Relaxed structures from a DFT study of C at the Σ9 (114)[1-10] symmetric tilt grain boundary in fcc Cu

They can include metastable forms and reference structures, such as a clean host or a free molecule. Learned potentials proposed many of the starting structures, and made any amorphous part.

A periodic cell (CCu216), relaxed in r2SCAN with the first 32 atoms held:
217
Lattice="10.1135 0 0 5.0567 10.727 0 0 0 22.9923" pbc="T T T"
Cu 5.689 7.987 0.037
Cu 8.217 7.987 0.037
Cu 10.745 7.987 0.037
Cu 13.273 7.987 0.037
Cu 3.16 4.641 0.603
Cu 5.689 4.641 0.603
Cu 8.217 4.641 0.603
Cu 10.745 4.641 0.603
Cu 0.632 0.581 1.017
Cu 3.16 0.581 1.017
Cu 5.689 0.581 1.017
Cu 8.217 0.581 1.017
Cu 4.425 6.601 1.585
Cu 6.953 6.601 1.585
Cu 9.481 6.601 1.585
Cu 12.009 6.601 1.585
Cu 0.632 1.237 21.408
Cu 3.16 1.237 21.408
Cu 5.689 1.237 21.408
Cu 8.217 1.237 21.408
Cu 4.425 5.945 21.976
Cu 6.953 5.945 21.976
Cu 9.481 5.945 21.976
Cu 12.009 5.945 21.976
Cu 6.953 10.004 22.389
Cu 9.481 10.004 22.389
Cu 12.009 10.004 22.389
Cu 14.538 10.004 22.389
Cu 1.896 2.623 22.955
Cu 4.425 2.623 22.955
Cu 6.953 2.623 22.955
Cu 9.481 2.623 22.955
Cu 4.425 9.213 2.006
Cu 6.953 9.212 2.012
Cu 9.481 9.213 2.008
Cu 12.01 9.21 2.009
Cu 3.161 2.748 2.148
Cu 5.689 2.749 2.145
Cu 8.222 2.748 2.145
Cu 10.75 2.748 2.148
Cu 3.162 5.035 3.027
Cu 5.689 5.036 3.025
Cu 8.222 5.036 3.024
Cu 10.75 5.035 3.027
Cu 6.955 0.836 3.148
Cu 1.898 0.837 3.158
Cu 4.424 0.839 3.156
Cu 9.487 0.839 3.155
Cu 5.686 7.472 3.569
Cu 8.219 7.472 3.569
Cu 10.747 7.47 3.572
Cu 13.273 7.47 3.572
Cu 1.899 3.266 4.232
Cu 4.426 3.266 4.226
Cu 6.956 3.267 4.218
Cu 9.487 3.267 4.226
Cu 5.692 9.764 4.299
Cu 8.222 9.765 4.3
Cu 10.749 9.763 4.292
Cu 13.277 9.763 4.291
Cu 4.426 5.742 5.037
Cu 6.958 5.746 5.029
Cu 9.489 5.742 5.039
Cu 12.015 5.743 5.043
Cu 3.163 1.411 5.248
Cu 5.696 1.411 5.228
Cu 8.219 1.41 5.227
Cu 10.751 1.411 5.248
Cu 6.958 8.05 5.735
Cu 4.429 8.052 5.735
Cu 9.487 8.053 5.736
Cu 12.015 8.059 5.741
Cu 5.7 3.976 6.236
Cu 8.218 3.978 6.237
Cu 3.167 3.968 6.253
Cu 10.751 3.969 6.254
Cu 6.959 10.351 6.441
Cu 9.497 10.361 6.441
Cu 12.014 10.369 6.436
Cu 14.533 10.36 6.439
Cu 4.46 2.118 7.243
Cu 9.46 2.118 7.241
Cu 3.171 6.349 7.182
Cu 5.698 6.346 7.174
Cu 8.223 6.346 7.175
Cu 10.749 6.351 7.184
Cu 1.903 2.116 7.264
Cu 6.96 2.114 7.254
Cu 5.692 8.627 7.912
Cu 8.23 8.627 7.914
Cu 10.757 8.642 7.911
Cu 13.28 8.641 7.909
Cu 4.446 4.555 8.33
Cu 6.96 4.554 8.329
Cu 9.475 4.557 8.331
Cu 12.017 4.568 8.338
Cu 0.588 0.32 8.437
Cu 3.22 0.322 8.44
Cu 5.712 0.336 8.469
Cu 8.207 0.335 8.468
Cu 5.716 2.629 9.346
Cu 8.202 2.629 9.345
Cu 3.235 2.68 9.33
Cu 10.683 2.679 9.33
Cu 4.436 6.896 9.478
Cu 6.963 6.899 9.482
Cu 9.488 6.898 9.477
Cu 12.018 6.909 9.478
C 1.901 1.252 9.611
Cu 6.963 9.49 9.911
Cu 9.515 9.474 9.916
Cu 12.019 9.489 9.923
Cu 14.522 9.472 9.915
Cu 3.172 4.82 10.477
Cu 5.699 4.793 10.476
Cu 8.225 4.793 10.475
Cu 10.751 4.82 10.476
Cu 5.713 0.729 10.909
Cu 8.208 0.728 10.908
Cu 0.574 0.704 10.952
Cu 3.233 0.708 10.954
Cu 1.902 2.75 11.514
Cu 4.458 2.768 11.543
Cu 6.961 2.757 11.54
Cu 9.463 2.767 11.542
Cu 5.697 8.109 11.466
Cu 8.226 8.111 11.467
Cu 10.757 8.089 11.471
Cu 13.28 8.088 11.473
Cu 4.442 6.083 12.114
Cu 6.962 6.085 12.102
Cu 9.481 6.084 12.112
Cu 12.018 6.075 12.116
Cu 6.96 10.142 12.543
Cu 9.507 10.135 12.537
Cu 12.015 10.13 12.528
Cu 14.523 10.132 12.536
Cu 3.164 4.118 13.083
Cu 5.701 4.134 13.1
Cu 8.22 4.133 13.099
Cu 10.756 4.118 13.082
Cu 3.171 1.514 13.514
Cu 5.697 1.514 13.513
Cu 8.222 1.514 13.512
Cu 10.75 1.514 13.514
Cu 6.962 7.974 13.65
Cu 4.431 7.971 13.655
Cu 9.493 7.972 13.655
Cu 12.019 7.973 13.653
Cu 4.426 5.686 14.534
Cu 6.96 5.696 14.535
Cu 9.495 5.686 14.533
Cu 12.016 5.687 14.536
Cu 5.692 9.885 14.668
Cu 8.226 9.885 14.669
Cu 10.756 9.884 14.675
Cu 13.276 9.883 14.675
Cu 1.903 3.252 15.076
Cu 4.432 3.256 15.08
Cu 6.96 3.257 15.081
Cu 9.49 3.255 15.08
Cu 5.694 7.462 15.729
Cu 8.225 7.463 15.73
Cu 10.753 7.463 15.732
Cu 13.279 7.462 15.732
Cu 1.9 0.96 15.806
Cu 4.429 0.963 15.807
Cu 6.958 0.964 15.807
Cu 9.486 0.962 15.808
Cu 3.164 4.987 16.548
Cu 5.694 4.99 16.547
Cu 8.222 4.99 16.547
Cu 10.751 4.987 16.548
Cu 4.428 9.318 16.755
Cu 6.956 9.315 16.752
Cu 9.485 9.317 16.755
Cu 12.013 9.314 16.761
Cu 3.163 2.677 17.248
Cu 5.693 2.68 17.249
Cu 8.221 2.68 17.249
Cu 10.75 2.678 17.249
Cu 4.427 6.766 17.75
Cu 9.486 6.767 17.749
Cu 6.956 6.768 17.751
Cu 12.013 6.766 17.753
Cu 0.634 0.368 17.953
Cu 3.161 0.369 17.952
Cu 5.69 0.37 17.953
Cu 8.218 0.37 17.952
Cu 4.426 4.394 18.69
Cu 6.954 4.395 18.691
Cu 9.483 4.394 18.691
Cu 12.011 4.395 18.692
Cu 5.689 8.621 18.773
Cu 8.218 8.621 18.773
Cu 10.745 8.62 18.775
Cu 13.277 8.62 18.776
Cu 1.896 2.103 19.418
Cu 4.425 2.101 19.417
Cu 6.954 2.102 19.419
Cu 9.482 2.101 19.417
Cu 3.162 6.195 19.838
Cu 5.689 6.195 19.836
Cu 8.219 6.195 19.836
Cu 10.746 6.195 19.838
Cu 6.953 10.396 19.967
Cu 9.481 10.396 19.968
Cu 12.01 10.396 19.967
Cu 14.538 10.396 19.967
Cu 6.953 8.108 20.849
Cu 9.48 8.108 20.85
Cu 12.009 8.108 20.849
Cu 4.426 8.108 20.85
Cu 3.16 3.847 20.981
Cu 5.687 3.846 20.98
Cu 8.217 3.847 20.982
Cu 10.745 3.848 20.982

A periodic cell (CCu216), relaxed in r2SCAN with the first 32 atoms held:
217
Lattice="10.1135 0 0 5.0567 10.727 0 0 0 22.9923" pbc="T T T"
Cu 5.689 7.987 0.037
Cu 8.217 7.987 0.037
Cu 10.745 7.987 0.037
Cu 13.273 7.987 0.037
Cu 3.16 4.641 0.603
Cu 5.689 4.641 0.603
Cu 8.217 4.641 0.603
Cu 10.745 4.641 0.603
Cu 0.632 0.581 1.017
Cu 3.16 0.581 1.017
Cu 5.689 0.581 1.017
Cu 8.217 0.581 1.017
Cu 4.425 6.601 1.585
Cu 6.953 6.601 1.585
Cu 9.481 6.601 1.585
Cu 12.009 6.601 1.585
Cu 0.632 1.237 21.408
Cu 3.16 1.237 21.408
Cu 5.689 1.237 21.408
Cu 8.217 1.237 21.408
Cu 4.425 5.945 21.976
Cu 6.953 5.945 21.976
Cu 9.481 5.945 21.976
Cu 12.009 5.945 21.976
Cu 6.953 10.004 22.389
Cu 9.481 10.004 22.389
Cu 12.009 10.004 22.389
Cu 14.538 10.004 22.389
Cu 1.896 2.623 22.955
Cu 4.425 2.623 22.955
Cu 6.953 2.623 22.955
Cu 9.481 2.623 22.955
Cu 4.426 9.21 2.007
Cu 6.954 9.211 2.008
Cu 9.483 9.211 2.008
Cu 12.011 9.211 2.008
Cu 3.162 2.746 2.142
Cu 5.689 2.746 2.143
Cu 8.216 2.746 2.142
Cu 10.746 2.745 2.142
Cu 3.161 5.032 3.02
Cu 5.689 5.033 3.021
Cu 8.216 5.031 3.02
Cu 10.745 5.031 3.02
Cu 1.898 0.837 3.156
Cu 4.426 0.837 3.157
Cu 6.953 0.837 3.157
Cu 9.48 0.837 3.156
Cu 5.688 7.465 3.565
Cu 8.216 7.466 3.568
Cu 10.745 7.466 3.567
Cu 13.274 7.466 3.568
Cu 1.898 3.259 4.216
Cu 4.427 3.263 4.22
Cu 6.952 3.263 4.22
Cu 9.48 3.258 4.216
Cu 5.691 9.761 4.285
Cu 8.22 9.761 4.292
Cu 10.748 9.761 4.294
Cu 13.276 9.76 4.293
Cu 4.428 5.73 5.034
Cu 6.955 5.73 5.034
Cu 9.482 5.727 5.029
Cu 12.014 5.727 5.029
Cu 3.165 1.412 5.244
Cu 5.691 1.412 5.247
Cu 8.218 1.412 5.244
Cu 10.748 1.41 5.24
Cu 4.433 8.041 5.723
Cu 6.95 8.041 5.723
Cu 9.48 8.041 5.724
Cu 12.017 8.04 5.725
Cu 10.749 3.948 6.236
Cu 3.165 3.953 6.241
Cu 5.693 3.957 6.248
Cu 8.22 3.953 6.241
Cu 6.957 10.352 6.426
Cu 9.482 10.357 6.432
Cu 12.015 10.357 6.432
Cu 14.543 10.352 6.425
Cu 10.751 6.315 7.149
Cu 3.172 6.32 7.174
Cu 5.695 6.318 7.176
Cu 8.216 6.32 7.173
Cu 1.901 2.098 7.266
Cu 4.429 2.108 7.274
Cu 6.959 2.108 7.272
Cu 9.488 2.097 7.264
Cu 5.695 8.612 7.884
Cu 8.211 8.621 7.881
Cu 10.75 8.637 7.862
Cu 13.292 8.622 7.88
Cu 4.431 4.524 8.344
Cu 6.96 4.524 8.344
Cu 9.484 4.499 8.329
Cu 12.02 4.5 8.33
Cu 0.637 0.306 8.441
Cu 3.159 0.326 8.447
Cu 5.694 0.334 8.446
Cu 8.229 0.325 8.444
Cu 3.165 2.598 9.361
Cu 5.694 2.606 9.366
Cu 8.223 2.598 9.36
Cu 10.751 2.567 9.351
Cu 9.441 6.906 9.376
Cu 12.063 6.907 9.376
Cu 4.442 6.878 9.483
Cu 6.947 6.877 9.483
Cu 6.956 9.468 9.878
Cu 9.477 9.491 9.869
Cu 12.025 9.491 9.867
Cu 14.546 9.469 9.877
Cu 3.196 4.741 10.501
Cu 8.196 4.739 10.5
Cu 10.754 4.65 10.521
Cu 5.695 4.767 10.496
C 10.753 6.572 10.764
Cu 0.639 0.675 10.876
Cu 3.163 0.681 10.876
Cu 5.693 0.676 10.88
Cu 8.226 0.68 10.874
Cu 5.695 8.143 11.476
Cu 8.202 8.18 11.5
Cu 13.301 8.182 11.501
Cu 1.904 2.678 11.56
Cu 4.431 2.689 11.555
Cu 6.958 2.688 11.556
Cu 9.485 2.678 11.561
Cu 10.752 8.31 11.582
Cu 4.444 6.114 12.097
Cu 6.95 6.113 12.096
Cu 9.442 6.107 12.128
Cu 12.063 6.109 12.13
Cu 6.956 10.181 12.55
Cu 14.546 10.183 12.55
Cu 9.476 10.223 12.577
Cu 12.025 10.225 12.578
Cu 3.169 4.131 13.077
Cu 5.694 4.131 13.07
Cu 8.218 4.13 13.078
Cu 10.752 4.104 13.104
Cu 3.162 1.541 13.55
Cu 10.751 1.521 13.547
Cu 8.225 1.541 13.55
Cu 5.693 1.554 13.554
Cu 4.435 7.998 13.661
Cu 6.954 7.997 13.66
Cu 9.47 8.012 13.694
Cu 12.034 8.014 13.695
Cu 4.428 5.705 14.515
Cu 6.96 5.704 14.515
Cu 9.483 5.697 14.54
Cu 12.021 5.699 14.541
Cu 5.694 9.902 14.684
Cu 8.211 9.909 14.69
Cu 10.75 9.908 14.688
Cu 13.29 9.911 14.69
Cu 1.905 3.273 15.09
Cu 4.431 3.28 15.087
Cu 6.956 3.278 15.087
Cu 9.484 3.271 15.089
Cu 5.695 7.471 15.734
Cu 8.216 7.469 15.745
Cu 10.75 7.469 15.746
Cu 13.286 7.469 15.746
Cu 1.897 0.98 15.828
Cu 4.428 0.983 15.82
Cu 6.957 0.982 15.821
Cu 9.488 0.978 15.828
Cu 5.694 5.006 16.539
Cu 10.751 5 16.549
Cu 3.173 5.002 16.553
Cu 8.215 5 16.553
Cu 4.43 9.325 16.766
Cu 6.953 9.325 16.767
Cu 9.481 9.326 16.761
Cu 12.014 9.326 16.76
Cu 3.163 2.692 17.256
Cu 5.692 2.694 17.257
Cu 8.221 2.691 17.255
Cu 10.749 2.692 17.259
Cu 4.431 6.775 17.76
Cu 6.954 6.775 17.761
Cu 9.482 6.772 17.759
Cu 12.013 6.772 17.758
Cu 0.631 0.379 17.965
Cu 3.161 0.38 17.96
Cu 5.688 0.38 17.956
Cu 8.216 0.379 17.959
Cu 4.431 4.402 18.695
Cu 6.953 4.402 18.695
Cu 9.483 4.402 18.693
Cu 12.014 4.402 18.693
Cu 5.688 8.627 18.781
Cu 8.217 8.626 18.778
Cu 10.744 8.626 18.774
Cu 13.273 8.626 18.777
Cu 1.896 2.11 19.425
Cu 4.425 2.108 19.422
Cu 6.954 2.108 19.422
Cu 9.482 2.11 19.425
Cu 3.161 6.199 19.84
Cu 5.689 6.2 19.842
Cu 8.217 6.199 19.842
Cu 10.746 6.199 19.84
Cu 6.952 10.399 19.97
Cu 9.48 10.399 19.969
Cu 12.005 10.399 19.968
Cu 14.532 10.399 19.97
Cu 9.481 8.111 20.85
Cu 12.008 8.111 20.85
Cu 4.423 8.11 20.852
Cu 6.953 8.11 20.852
Cu 3.163 3.849 20.984
Cu 5.692 3.848 20.985
Cu 8.22 3.849 20.983
Cu 10.748 3.851 20.983

A periodic cell (CCu216), relaxed in r2SCAN with the first 32 atoms held:
217
Lattice="10.1135 0 0 5.0567 10.727 0 0 0 22.9923" pbc="T T T"
Cu 5.689 7.987 0.037
Cu 8.217 7.987 0.037
Cu 10.745 7.987 0.037
Cu 13.273 7.987 0.037
Cu 3.16 4.641 0.603
Cu 5.689 4.641 0.603
Cu 8.217 4.641 0.603
Cu 10.745 4.641 0.603
Cu 0.632 0.581 1.017
Cu 3.16 0.581 1.017
Cu 5.689 0.581 1.017
Cu 8.217 0.581 1.017
Cu 4.425 6.601 1.585
Cu 6.953 6.601 1.585
Cu 9.481 6.601 1.585
Cu 12.009 6.601 1.585
Cu 0.632 1.237 21.408
Cu 3.16 1.237 21.408
Cu 5.689 1.237 21.408
Cu 8.217 1.237 21.408
Cu 4.425 5.945 21.976
Cu 6.953 5.945 21.976
Cu 9.481 5.945 21.976
Cu 12.009 5.945 21.976
Cu 6.953 10.004 22.389
Cu 9.481 10.004 22.389
Cu 12.009 10.004 22.389
Cu 14.538 10.004 22.389
Cu 1.896 2.623 22.955
Cu 4.425 2.623 22.955
Cu 6.953 2.623 22.955
Cu 9.481 2.623 22.955
Cu 4.426 9.213 2.006
Cu 6.95 9.213 2.006
Cu 9.48 9.214 2.01
Cu 12.01 9.213 2.011
Cu 3.163 2.748 2.143
Cu 5.69 2.748 2.144
Cu 8.217 2.748 2.144
Cu 10.747 2.748 2.141
Cu 3.161 5.035 3.024
Cu 5.689 5.036 3.02
Cu 8.218 5.035 3.023
Cu 10.746 5.035 3.021
Cu 1.896 0.84 3.154
Cu 4.426 0.842 3.159
Cu 6.954 0.842 3.159
Cu 9.484 0.84 3.154
Cu 5.69 7.47 3.571
Cu 8.216 7.471 3.564
Cu 10.746 7.47 3.562
Cu 13.277 7.471 3.565
Cu 1.897 3.266 4.217
Cu 4.428 3.269 4.222
Cu 6.953 3.269 4.222
Cu 9.484 3.265 4.216
Cu 5.691 9.764 4.296
Cu 8.215 9.766 4.289
Cu 10.749 9.768 4.293
Cu 13.282 9.766 4.29
Cu 4.431 5.737 5.035
Cu 6.954 5.736 5.034
Cu 9.482 5.735 5.034
Cu 12.016 5.736 5.033
Cu 3.161 1.418 5.24
Cu 5.692 1.422 5.247
Cu 8.224 1.418 5.239
Cu 10.75 1.414 5.241
Cu 4.433 8.048 5.735
Cu 6.957 8.047 5.735
Cu 9.479 8.052 5.715
Cu 12.024 8.052 5.714
Cu 3.166 3.958 6.243
Cu 8.222 3.956 6.241
Cu 10.75 3.955 6.238
Cu 5.694 3.966 6.252
Cu 6.955 10.361 6.438
Cu 9.476 10.373 6.429
Cu 12.024 10.374 6.428
Cu 14.546 10.362 6.438
Cu 3.172 6.324 7.172
Cu 5.696 6.334 7.184
Cu 8.22 6.322 7.173
Cu 10.753 6.312 7.155
Cu 1.901 2.102 7.269
Cu 4.426 2.112 7.27
Cu 6.963 2.111 7.27
Cu 9.489 2.102 7.268
Cu 10.754 8.666 7.8
Cu 5.698 8.621 7.915
Cu 8.194 8.626 7.891
Cu 13.314 8.627 7.892
Cu 4.43 4.538 8.345
Cu 6.962 4.537 8.345
Cu 9.487 4.497 8.335
Cu 12.017 4.498 8.335
Cu 0.638 0.321 8.462
Cu 3.154 0.329 8.462
Cu 8.235 0.33 8.462
Cu 5.693 0.356 8.458
Cu 3.172 2.603 9.355
Cu 5.694 2.625 9.356
Cu 8.215 2.603 9.356
Cu 10.751 2.59 9.356
Cu 9.425 6.747 9.506
Cu 12.088 6.754 9.503
Cu 4.454 6.871 9.492
Cu 6.944 6.869 9.492
C 10.753 8.132 9.649
Cu 6.946 9.486 9.917
Cu 9.438 9.525 9.934
Cu 12.065 9.53 9.933
Cu 14.557 9.486 9.917
Cu 3.18 4.747 10.503
Cu 8.215 4.746 10.504
Cu 10.756 4.729 10.514
Cu 5.697 4.766 10.499
Cu 0.637 0.716 10.903
Cu 3.155 0.716 10.896
Cu 5.693 0.729 10.907
Cu 8.234 0.719 10.897
Cu 1.903 2.726 11.549
Cu 9.487 2.728 11.549
Cu 5.696 8.103 11.479
Cu 8.2 8.11 11.504
Cu 13.305 8.115 11.506
Cu 4.428 2.724 11.55
Cu 6.96 2.723 11.552
Cu 10.753 8.141 11.587
Cu 4.433 6.084 12.109
Cu 6.961 6.082 12.109
Cu 9.484 6.075 12.126
Cu 12.026 6.076 12.125
Cu 6.956 10.144 12.527
Cu 14.545 10.146 12.529
Cu 9.478 10.175 12.551
Cu 12.021 10.178 12.551
Cu 3.167 4.117 13.095
Cu 5.693 4.124 13.088
Cu 8.221 4.117 13.096
Cu 10.752 4.117 13.099
Cu 3.162 1.52 13.53
Cu 5.694 1.525 13.536
Cu 8.229 1.521 13.531
Cu 10.752 1.509 13.523
Cu 4.436 7.979 13.666
Cu 6.958 7.977 13.666
Cu 9.482 7.983 13.685
Cu 12.025 7.984 13.685
Cu 4.43 5.691 14.533
Cu 6.958 5.689 14.534
Cu 9.487 5.687 14.541
Cu 12.016 5.689 14.541
Cu 5.695 9.893 14.67
Cu 8.216 9.895 14.675
Cu 10.75 9.895 14.672
Cu 13.286 9.896 14.675
Cu 1.901 3.259 15.09
Cu 4.431 3.262 15.087
Cu 6.959 3.26 15.086
Cu 9.489 3.258 15.089
Cu 5.695 7.462 15.738
Cu 8.219 7.46 15.745
Cu 13.283 7.461 15.744
Cu 1.898 0.967 15.818
Cu 4.426 0.968 15.816
Cu 6.958 0.967 15.815
Cu 9.487 0.967 15.816
Cu 10.75 7.457 15.75
Cu 3.167 4.991 16.552
Cu 5.693 4.992 16.552
Cu 8.22 4.991 16.552
Cu 10.75 4.99 16.555
Cu 4.429 9.319 16.756
Cu 6.954 9.32 16.757
Cu 9.483 9.317 16.753
Cu 12.012 9.318 16.751
Cu 3.164 2.682 17.256
Cu 5.691 2.682 17.254
Cu 8.22 2.681 17.255
Cu 10.748 2.681 17.258
Cu 4.428 6.767 17.759
Cu 6.953 6.767 17.76
Cu 9.482 6.765 17.762
Cu 12.014 6.766 17.761
Cu 0.631 0.371 17.957
Cu 3.16 0.371 17.957
Cu 5.689 0.37 17.955
Cu 8.216 0.369 17.956
Cu 4.427 4.395 18.695
Cu 6.955 4.395 18.696
Cu 9.482 4.395 18.697
Cu 12.011 4.395 18.696
Cu 5.688 8.623 18.775
Cu 8.217 8.623 18.774
Cu 10.745 8.623 18.773
Cu 13.273 8.623 18.773
Cu 1.897 2.102 19.422
Cu 4.425 2.102 19.421
Cu 6.953 2.103 19.42
Cu 9.48 2.103 19.422
Cu 3.161 6.195 19.841
Cu 5.689 6.196 19.841
Cu 8.217 6.195 19.841
Cu 10.746 6.195 19.841
Cu 6.951 10.396 19.969
Cu 9.48 10.396 19.968
Cu 12.008 10.396 19.969
Cu 14.536 10.396 19.97
Cu 4.422 8.109 20.849
Cu 6.951 8.109 20.849
Cu 9.48 8.109 20.85
Cu 12.008 8.109 20.85
Cu 3.162 3.846 20.984
Cu 5.69 3.847 20.983
Cu 8.219 3.846 20.986
Cu 10.748 3.846 20.984

A periodic cell (CCu216), relaxed in r2SCAN with the first 32 atoms held:
217
Lattice="10.1135 0 0 5.0567 10.727 0 0 0 22.9923" pbc="T T T"
Cu 5.689 7.987 0.037
Cu 8.217 7.987 0.037
Cu 10.745 7.987 0.037
Cu 13.273 7.987 0.037
Cu 3.16 4.641 0.603
Cu 5.689 4.641 0.603
Cu 8.217 4.641 0.603
Cu 10.745 4.641 0.603
Cu 0.632 0.581 1.017
Cu 3.16 0.581 1.017
Cu 5.689 0.581 1.017
Cu 8.217 0.581 1.017
Cu 4.425 6.601 1.585
Cu 6.953 6.601 1.585
Cu 9.481 6.601 1.585
Cu 12.009 6.601 1.585
Cu 0.632 1.237 21.408
Cu 3.16 1.237 21.408
Cu 5.689 1.237 21.408
Cu 8.217 1.237 21.408
Cu 4.425 5.945 21.976
Cu 6.953 5.945 21.976
Cu 9.481 5.945 21.976
Cu 12.009 5.945 21.976
Cu 6.953 10.004 22.389
Cu 9.481 10.004 22.389
Cu 12.009 10.004 22.389
Cu 14.538 10.004 22.389
Cu 1.896 2.623 22.955
Cu 4.425 2.623 22.955
Cu 6.953 2.623 22.955
Cu 9.481 2.623 22.955
Cu 4.428 9.213 2.007
Cu 6.952 9.214 2.006
Cu 9.482 9.214 2.011
Cu 12.011 9.213 2.013
Cu 3.159 2.745 2.14
Cu 5.691 2.747 2.138
Cu 8.221 2.745 2.14
Cu 10.747 2.744 2.139
Cu 3.164 5.033 3.018
Cu 5.69 5.034 3.021
Cu 8.215 5.033 3.018
Cu 10.746 5.03 3.02
Cu 1.897 0.836 3.158
Cu 4.427 0.841 3.157
Cu 6.954 0.841 3.158
Cu 9.483 0.836 3.158
Cu 5.689 7.468 3.571
Cu 8.214 7.47 3.566
Cu 10.747 7.472 3.566
Cu 13.279 7.469 3.566
Cu 1.902 3.258 4.212
Cu 4.428 3.258 4.213
Cu 6.952 3.258 4.212
Cu 9.479 3.257 4.212
Cu 5.692 9.759 4.3
Cu 8.22 9.762 4.295
Cu 10.748 9.771 4.298
Cu 13.277 9.762 4.294
Cu 4.431 5.729 5.032
Cu 6.955 5.729 5.033
Cu 9.479 5.732 5.023
Cu 12.021 5.732 5.021
Cu 3.167 1.408 5.248
Cu 8.217 1.406 5.247
Cu 10.749 1.412 5.247
Cu 5.692 1.416 5.256
Cu 4.43 8.039 5.736
Cu 6.957 8.039 5.736
Cu 9.481 8.052 5.726
Cu 12.019 8.051 5.725
Cu 3.174 3.944 6.234
Cu 8.213 3.942 6.233
Cu 10.752 3.932 6.217
Cu 5.693 3.951 6.24
Cu 6.957 10.351 6.438
Cu 9.482 10.359 6.447
Cu 12.015 10.358 6.447
Cu 14.542 10.35 6.438
Cu 10.752 6.343 7.111
Cu 3.195 6.323 7.17
Cu 5.696 6.314 7.19
Cu 8.196 6.322 7.169
Cu 1.906 2.087 7.277
Cu 4.431 2.106 7.284
Cu 6.957 2.106 7.284
Cu 9.483 2.086 7.275
Cu 5.695 8.605 7.901
Cu 8.217 8.62 7.903
Cu 13.285 8.621 7.902
Cu 10.751 8.652 7.895
Cu 4.441 4.511 8.347
Cu 6.949 4.51 8.348
Cu 9.443 4.458 8.323
Cu 12.063 4.463 8.327
Cu 0.637 0.298 8.457
Cu 3.163 0.316 8.465
Cu 5.693 0.335 8.47
Cu 8.223 0.317 8.464
C 10.751 5.739 8.959
Cu 3.178 2.584 9.377
Cu 5.694 2.605 9.378
Cu 8.21 2.585 9.376
Cu 10.752 2.551 9.376
Cu 4.448 6.874 9.505
Cu 6.938 6.873 9.506
Cu 9.419 6.974 9.593
Cu 12.08 6.978 9.597
Cu 6.96 9.458 9.895
Cu 9.486 9.499 9.913
Cu 12.016 9.5 9.913
Cu 14.541 9.458 9.895
Cu 3.192 4.739 10.528
Cu 8.198 4.741 10.526
Cu 5.695 4.765 10.507
Cu 10.752 4.677 10.591
Cu 0.637 0.664 10.892
Cu 3.159 0.688 10.897
Cu 5.694 0.702 10.901
Cu 8.229 0.69 10.897
Cu 5.694 8.154 11.505
Cu 8.215 8.165 11.514
Cu 10.751 8.182 11.536
Cu 13.287 8.168 11.516
Cu 1.9 2.677 11.58
Cu 4.427 2.7 11.568
Cu 6.959 2.701 11.568
Cu 9.488 2.677 11.581
Cu 4.431 6.119 12.099
Cu 6.958 6.118 12.099
Cu 9.48 6.119 12.121
Cu 12.022 6.121 12.121
Cu 6.958 10.178 12.564
Cu 9.484 10.187 12.563
Cu 12.015 10.187 12.563
Cu 14.542 10.179 12.564
Cu 3.163 4.137 13.078
Cu 5.692 4.141 13.075
Cu 8.224 4.135 13.077
Cu 10.751 4.13 13.088
Cu 5.693 1.534 13.546
Cu 3.167 1.527 13.553
Cu 8.22 1.526 13.553
Cu 10.75 1.516 13.561
Cu 4.436 7.996 13.676
Cu 6.957 7.995 13.675
Cu 9.485 7.999 13.679
Cu 12.019 8 13.68
Cu 4.429 5.702 14.524
Cu 6.96 5.7 14.524
Cu 9.487 5.699 14.534
Cu 12.014 5.7 14.534
Cu 5.694 9.9 14.695
Cu 8.221 9.9 14.692
Cu 10.75 9.906 14.689
Cu 13.28 9.9 14.691
Cu 1.901 3.27 15.085
Cu 4.43 3.275 15.08
Cu 6.958 3.275 15.079
Cu 9.485 3.269 15.085
Cu 5.695 7.465 15.744
Cu 8.22 7.467 15.745
Cu 10.75 7.469 15.744
Cu 13.281 7.467 15.744
Cu 1.901 0.977 15.828
Cu 4.428 0.98 15.824
Cu 6.956 0.98 15.823
Cu 9.483 0.976 15.827
Cu 3.165 4.998 16.546
Cu 5.692 5.001 16.546
Cu 8.219 4.998 16.547
Cu 10.749 4.998 16.547
Cu 4.427 9.321 16.768
Cu 6.954 9.322 16.768
Cu 9.483 9.323 16.764
Cu 12.011 9.323 16.764
Cu 3.164 2.69 17.257
Cu 5.691 2.692 17.252
Cu 8.218 2.691 17.257
Cu 10.748 2.688 17.256
Cu 4.426 6.771 17.76
Cu 6.955 6.771 17.761
Cu 9.483 6.77 17.76
Cu 12.011 6.77 17.759
Cu 0.632 0.378 17.962
Cu 3.161 0.377 17.96
Cu 5.689 0.379 17.959
Cu 8.216 0.377 17.961
Cu 4.427 4.401 18.694
Cu 6.953 4.401 18.694
Cu 9.483 4.399 18.691
Cu 12.01 4.4 18.691
Cu 5.688 8.622 18.781
Cu 8.217 8.624 18.779
Cu 10.744 8.624 18.779
Cu 13.271 8.624 18.779
Cu 1.897 2.107 19.423
Cu 4.426 2.108 19.422
Cu 6.953 2.107 19.421
Cu 9.481 2.107 19.423
Cu 3.159 6.197 19.841
Cu 5.689 6.197 19.842
Cu 8.218 6.197 19.842
Cu 10.745 6.197 19.842
Cu 6.95 10.398 19.97
Cu 9.48 10.399 19.97
Cu 12.007 10.398 19.97
Cu 14.536 10.397 19.97
Cu 4.421 8.109 20.852
Cu 6.951 8.109 20.852
Cu 9.48 8.11 20.852
Cu 12.007 8.11 20.851
Cu 3.162 3.849 20.981
Cu 5.69 3.849 20.986
Cu 8.219 3.848 20.982
Cu 10.747 3.847 20.983
